Relaxed structures: amorphous Co61B20P19

A learned potential made each cell by melting and quenching, and DFT then relaxed it at 0 K.

A cell of the glass, with its volume free (20 B, 61 Co and 19 P atoms), relaxed in r2SCAN:
100
Lattice="9.94 0 0 0 9.94 0 0 0 9.94" pbc="T T T"
Co 4.566 1.896 0.028
Co 2.077 2.672 0.144
Co 4.059 7.052 0.125
Co 3.781 9.504 0.087
B 0.206 1.952 0.194
Co 3.699 4.451 0.17
Co 8.653 0.475 0.309
Co 1.426 0.298 0.446
P 5.749 3.664 0.437
B 1.648 4.689 0.392
Co 9.646 6.499 0.577
B 6.839 6.55 0.637
Co 7.662 4.713 0.864
Co 0.031 3.882 1.103
P 9.811 8.736 1.115
B 2.773 5.873 1.162
Co 1.991 7.92 1.16
B 8.834 2.203 1.317
B 3.149 1.68 1.458
Co 6.852 2.067 1.491
Co 5.92 8.13 1.459
Co 5.432 5.518 1.723
B 6.996 9.894 1.675
B 3.978 8.411 1.792
B 2.803 9.826 1.922
Co 4.956 0.411 2.082
Co 0.762 1.813 2.243
Co 1.129 5.85 2.229
Co 2.311 3.676 2.264
B 9.098 5.282 2.291
Co 4.687 3.079 2.352
B 6.535 4.051 2.507
Co 7.739 6.751 2.452
Co 8.553 0.726 2.772
Co 3.476 6.641 2.846
Co 8.48 3.348 2.943
Co 0.882 9.289 3.019
B 3.727 4.698 3.163
B 6.56 1.072 3.255
Co 3.046 1.384 3.366
P 5.411 7.386 3.472
Co 3.308 8.916 3.65
Co 6.943 9.002 3.569
P 0.662 3.562 3.712
P 8.986 8.219 3.654
B 1.854 7.345 3.788
Co 6.357 2.954 4.214
P 7.663 4.948 4.241
Co 5.345 5.279 4.201
Co 9.529 6.204 4.163
P 4.811 0.494 4.29
Co 1.972 5.156 4.304
P 1.337 0.999 4.583
P 8.256 1.882 4.67
Co 3.787 3.392 4.743
Co 7.104 6.893 4.924
Co 9.269 9.902 5.007
Co 9.111 3.751 5.302
B 1.068 6.973 5.313
Co 5.248 8.509 5.408
Co 6.589 0.781 5.489
Co 3.237 6.857 5.452
Co 1.586 8.915 5.52
Co 1.516 2.974 5.694
Co 3.289 1.058 5.864
B 2.733 4.56 6.025
P 7.373 8.736 6.003
B 5.629 6.294 6.119
P 5.343 2.744 6.163
Co 6.825 4.653 6.214
Co 9.432 7.774 6.355
P 3.489 8.742 6.62
Co 0.931 5.567 6.655
Co 8.727 1.636 6.829
Co 4.505 4.761 6.779
P 9.935 3.467 7.201
B 2.842 5.921 7.204
P 0.21 9.847 7.165
Co 7.23 6.958 7.535
Co 4.575 7.114 7.534
Co 4.924 1.048 7.637
Co 8.088 9.365 7.905
Co 2.287 9.822 7.929
Co 2.311 4.012 7.992
P 3.032 1.95 8.231
Co 6.057 3.232 8.189
P 7.676 4.716 8.227
P 9.393 6.673 8.176
P 7.118 1.327 8.309
Co 0.791 1.79 8.256
B 3.882 5.508 8.532
Co 9.883 4.736 8.855
Co 0.474 8.42 8.901
Co 1.981 6.287 9.036
P 5.892 7.966 9.052
B 2.485 8.281 9.145
Co 5.856 5.514 9.153
Co 8.446 2.786 9.253
Co 6.222 0.029 9.737
Co 7.999 8.033 9.876

A cell of the glass, with its volume free (20 B, 61 Co and 19 P atoms), relaxed in r2SCAN:
100
Lattice="9.9361 0 0 0 9.9361 0 0 0 9.9361" pbc="T T T"
Co 0.567 9.422 0.045
P 3.567 7.497 0.222
Co 5.417 9.916 0.229
P 3.042 2.027 0.299
Co 7.298 3.689 0.304
Co 5.598 6.624 0.379
Co 9.509 5.127 0.665
P 9.881 7.573 1.041
P 1.707 5.098 1.06
P 0.18 1.199 1.233
P 7.372 5.573 1.36
Co 7.002 8.566 1.589
B 3.876 0.005 1.684
Co 3.146 3.515 1.706
Co 2.235 8.539 1.745
Co 8.116 1.794 1.777
B 8.509 3.839 1.872
Co 2.173 1.137 2.074
P 5.306 2.649 2.083
Co 0.428 3.222 2.092
Co 4.65 8.106 2.141
Co 9.187 9.37 2.297
Co 4.233 5.612 2.392
Co 5.665 0.505 2.602
Co 6.812 3.93 2.935
Co 6.467 6.67 2.993
Co 1.821 5.103 3.195
Co 0.546 7.352 3.205
Co 8.84 5.301 3.338
P 2.878 7.081 3.318
B 8.689 2.935 3.423
P 2.152 2.885 3.534
P 7.783 0.683 3.583
P 8.376 7.552 3.593
B 6.04 8.66 3.561
P 1.331 9.394 3.576
Co 0.305 1.353 3.688
Co 3.549 9.648 3.729
Co 4.339 3.495 3.914
B 5.346 5.266 3.951
B 0.47 5.734 4.455
P 4.531 1.468 4.615
Co 0.267 3.595 4.723
Co 4.653 7.736 4.657
B 8.045 3.739 4.796
Co 9.243 9.246 4.789
Co 7.004 5.351 4.94
Co 3.493 5.58 5.049
Co 6.236 0.187 5.08
Co 8.416 1.859 5.318
Co 7.064 7.824 5.273
Co 2.14 7.634 5.383
Co 1.774 0.224 5.532
Co 6.068 2.872 5.643
B 5.141 4.597 5.572
B 0.455 1.732 5.665
Co 2.6 2.775 5.69
Co 9.383 6.846 5.77
Co 1.38 5.183 6.078
B 0.56 8.546 6.317
Co 4.033 0.088 6.415
B 3.79 7.925 6.492
B 5.525 8.54 6.455
P 7.858 9.535 6.531
B 7.491 6.225 6.589
Co 5.379 6.412 6.603
B 6.573 4.525 6.681
Co 8.645 4.507 6.683
Co 9.775 0.357 7.011
B 1.144 7.032 7.111
P 5.115 1.937 7.305
Co 0.619 2.875 7.301
Co 3.036 6.312 7.501
Co 4.733 4.132 7.611
P 2.48 4.15 7.738
Co 7.173 7.844 7.735
Co 2.101 8.802 7.673
Co 6.26 0.212 7.834
Co 7.093 2.808 7.937
B 8.637 6.354 7.899
Co 3.072 2.011 8.099
Co 9.682 7.982 8.149
Co 0.497 5.445 8.227
B 4.347 0.33 8.437
P 1.264 0.887 8.438
Co 6.877 5.381 8.437
Co 4.649 8.221 8.386
B 4.908 6.036 8.519
P 9.03 3.839 8.779
Co 9.275 1.72 9.244
B 6.444 8.305 9.527
Co 8.074 9.484 9.509
Co 1.422 3.437 9.595
B 5.457 4.624 9.611
Co 1.551 6.996 9.64
P 6.981 1.468 9.738
Co 3.493 5.168 9.709
Co 5.043 2.708 9.802
Co 8.079 7.045 9.84
Co 2.973 9.884 9.757

A cell of the glass, with its volume free (20 B, 61 Co and 19 P atoms), relaxed in r2SCAN:
100
Lattice="9.9217 0 0 0 9.9217 0 0 0 9.9217" pbc="T T T"
B 0.2 2.229 0.131
Co 8.12 3.565 0.095
P 3.537 5.604 0.152
Co 6.053 1.906 0.511
B 5.651 7.361 0.509
Co 8.523 1.042 0.623
Co 4.309 3.586 0.555
P 1.692 8.393 0.626
Co 7.154 5.883 0.675
Co 2.131 2.269 0.815
B 9.45 4.999 0.811
Co 9.572 6.996 0.907
Co 5.173 9.397 0.906
Co 7.529 8.557 0.985
P 6.253 4.038 1.263
Co 3.582 7.417 1.301
P 4.05 1.432 1.398
Co 1.534 5.634 1.51
B 0.558 1.239 1.643
B 6.809 0.458 1.695
Co 0.02 9.261 1.687
Co 0.116 3.395 1.777
Co 2.358 0.023 1.958
Co 7.545 2.394 2.436
P 2.145 3.796 2.423
Co 3.902 5.078 2.397
P 8.054 6.716 2.457
Co 5.894 7.389 2.5
Co 5.127 2.9 2.915
Co 1.646 7.683 2.993
Co 8.116 0.079 3.139
Co 4.569 0.25 3.136
B 8.805 3.699 3.248
Co 7.063 4.797 3.179
Co 2.865 2.011 3.432
Co 9.664 5.525 3.357
P 3.893 6.917 3.453
Co 0.637 0.817 3.685
P 9.781 8.647 3.789
P 6.279 9.114 3.883
B 3.457 3.844 4.016
P 2.591 9.629 4.096
Co 0.844 3.42 4.178
Co 2.166 5.606 4.203
P 8.562 1.809 4.389
Co 7.876 7.742 4.405
Co 6.324 1.308 4.511
P 6.307 3.469 4.749
Co 5.453 7.367 4.942
Co 4.701 5.025 4.991
Co 8.492 4.019 5.192
P 7.002 5.864 5.232
Co 2.962 7.814 5.198
B 0.468 5.145 5.313
Co 0.429 7.202 5.38
P 2.178 1.852 5.464
Co 4.37 2.583 5.456
Co 4.112 0.088 5.73
Co 9.076 9.618 5.665
Co 0.091 1.908 5.974
Co 2.537 4.027 6.013
Co 6.537 9.327 6.14
Co 1.696 9.751 6.393
B 5.53 1.26 6.502
Co 7.432 1.881 6.652
P 8.184 7.951 6.727
P 4.64 8.17 6.746
Co 6.459 4.414 6.775
B 4.429 4.212 6.925
Co 8.565 5.782 6.94
P 9.743 3.784 7.024
Co 3.635 6.102 7.098
P 1.902 7.562 7.052
Co 1.131 5.481 7.206
Co 6.25 6.82 7.327
B 0.001 0.474 7.395
Co 3.138 1.592 7.461
B 3.332 9.537 7.633
Co 0.122 8.426 7.863
Co 5.283 2.67 7.999
Co 5.365 0.172 8.222
B 7.249 3.371 8.238
Co 7.998 9.777 8.211
Co 9.184 2.107 8.299
Co 2.964 4.045 8.445
B 7.345 5.164 8.569
B 7.177 1.688 8.762
B 1.764 2.21 8.802
Co 5.277 5.187 8.815
P 9.764 5.978 8.911
Co 8.048 7.328 8.851
Co 4.399 7.832 8.874
B 6.314 8.476 9.145
B 3.656 2.204 9.239
Co 1.911 6.777 9.171
Co 0.705 3.993 9.27
Co 0.77 0.372 9.366
Co 3.183 0.162 9.537
B 6.745 0.203 9.758
B 9.168 8.858 9.752

A cell of the glass, with its volume free (20 B, 61 Co and 19 P atoms), relaxed in r2SCAN:
100
Lattice="9.9226 0 0 0 9.9226 0 0 0 9.9226" pbc="T T T"
Co 6.815 3.043 0.209
Co 6.301 8.888 0.175
B 0.886 2.015 0.268
P 5.09 4.869 0.326
Co 8.891 8.996 0.386
P 4.383 1.933 0.728
B 2.15 9.324 0.743
Co 2.512 3.171 0.799
B 4.504 8.047 0.849
Co 2.581 7.26 0.87
B 0.731 8.21 1.01
Co 8.994 1.775 1.116
Co 9.283 6.717 1.239
Co 5.885 6.71 1.276
B 7.585 7.665 1.274
Co 3.847 0.036 1.578
B 0.565 3.185 1.643
Co 8.732 4.256 1.649
Co 6.241 1.123 1.691
Co 1.295 5.152 1.764
Co 1.505 1.316 2.028
B 5.558 8.931 2.007
B 7.498 2.818 2.253
Co 6.233 4.453 2.275
Co 3.723 4.98 2.279
P 9.495 9.876 2.345
B 0.949 6.998 2.366
B 2.013 3.476 2.722
Co 1.912 8.735 2.689
Co 3.659 2.349 2.843
Co 4.238 7.559 2.841
B 2.581 6.556 2.887
Co 7.4 9.092 2.94
B 9.562 5.761 3.002
Co 7.58 6.405 2.952
B 5.485 6.129 3.197
B 3.032 0.484 3.37
Co 8.573 1.55 3.517
Co 0.215 3.861 3.613
B 8.02 4.23 3.573
Co 9.502 7.965 3.57
Co 4.966 9.698 3.718
Co 6.514 2.791 4.019
P 4.695 3.922 4.012
Co 0.81 0.389 4.107
P 6.71 0.743 4.437
Co 1.285 6.358 4.38
B 2.894 7.576 4.454
B 2.522 1.592 4.601
Co 4 5.922 4.729
Co 6.444 5.225 4.763
P 7.621 7.54 4.758
B 4.501 8.16 4.817
Co 2.46 3.625 4.871
Co 8.866 5.609 4.997
Co 4.509 1.728 5.069
P 0.645 2.254 5.054
P 0.915 8.436 5.228
Co 2.894 9.486 5.173
Co 8.514 3.058 5.414
Co 8.474 9.601 5.353
Co 6.17 8.868 5.733
P 0.885 5.076 6.035
Co 4.924 3.826 6.265
Co 0.757 0.334 6.504
Co 6.674 1.49 6.52
P 7.542 4.62 6.519
P 5.177 5.905 6.712
Co 3.946 7.639 6.699
Co 7.205 6.829 6.786
Co 4.474 0.152 6.92
P 8.799 1.284 6.927
Co 2.858 2.131 6.893
Co 1.135 7.079 6.919
Co 2.89 5.15 7.016
Co 0.557 3.156 7.063
B 4.835 2.054 7.205
P 2.48 0.099 7.641
Co 9.24 5.479 7.607
P 5.74 8.594 7.929
Co 7.774 9.383 7.912
B 6.173 2.841 8.014
Co 8.182 3.152 7.978
P 9.271 7.776 8.035
Co 6.344 4.825 8.321
P 2.208 3.519 8.473
P 2.699 6.984 8.468
Co 9.801 1.02 8.803
Co 4.358 3.202 8.889
Co 4.938 6.751 8.942
Co 5.63 1.052 8.952
Co 1.192 8.755 8.952
Co 3.749 8.869 9.084
Co 7.651 6.923 9.257
Co 0.733 6.258 9.358
Co 0.277 3.815 9.523
Co 2.503 1.036 9.588
P 8.248 4.874 9.592
Co 2.982 5.185 9.643
P 7.63 0.808 9.704
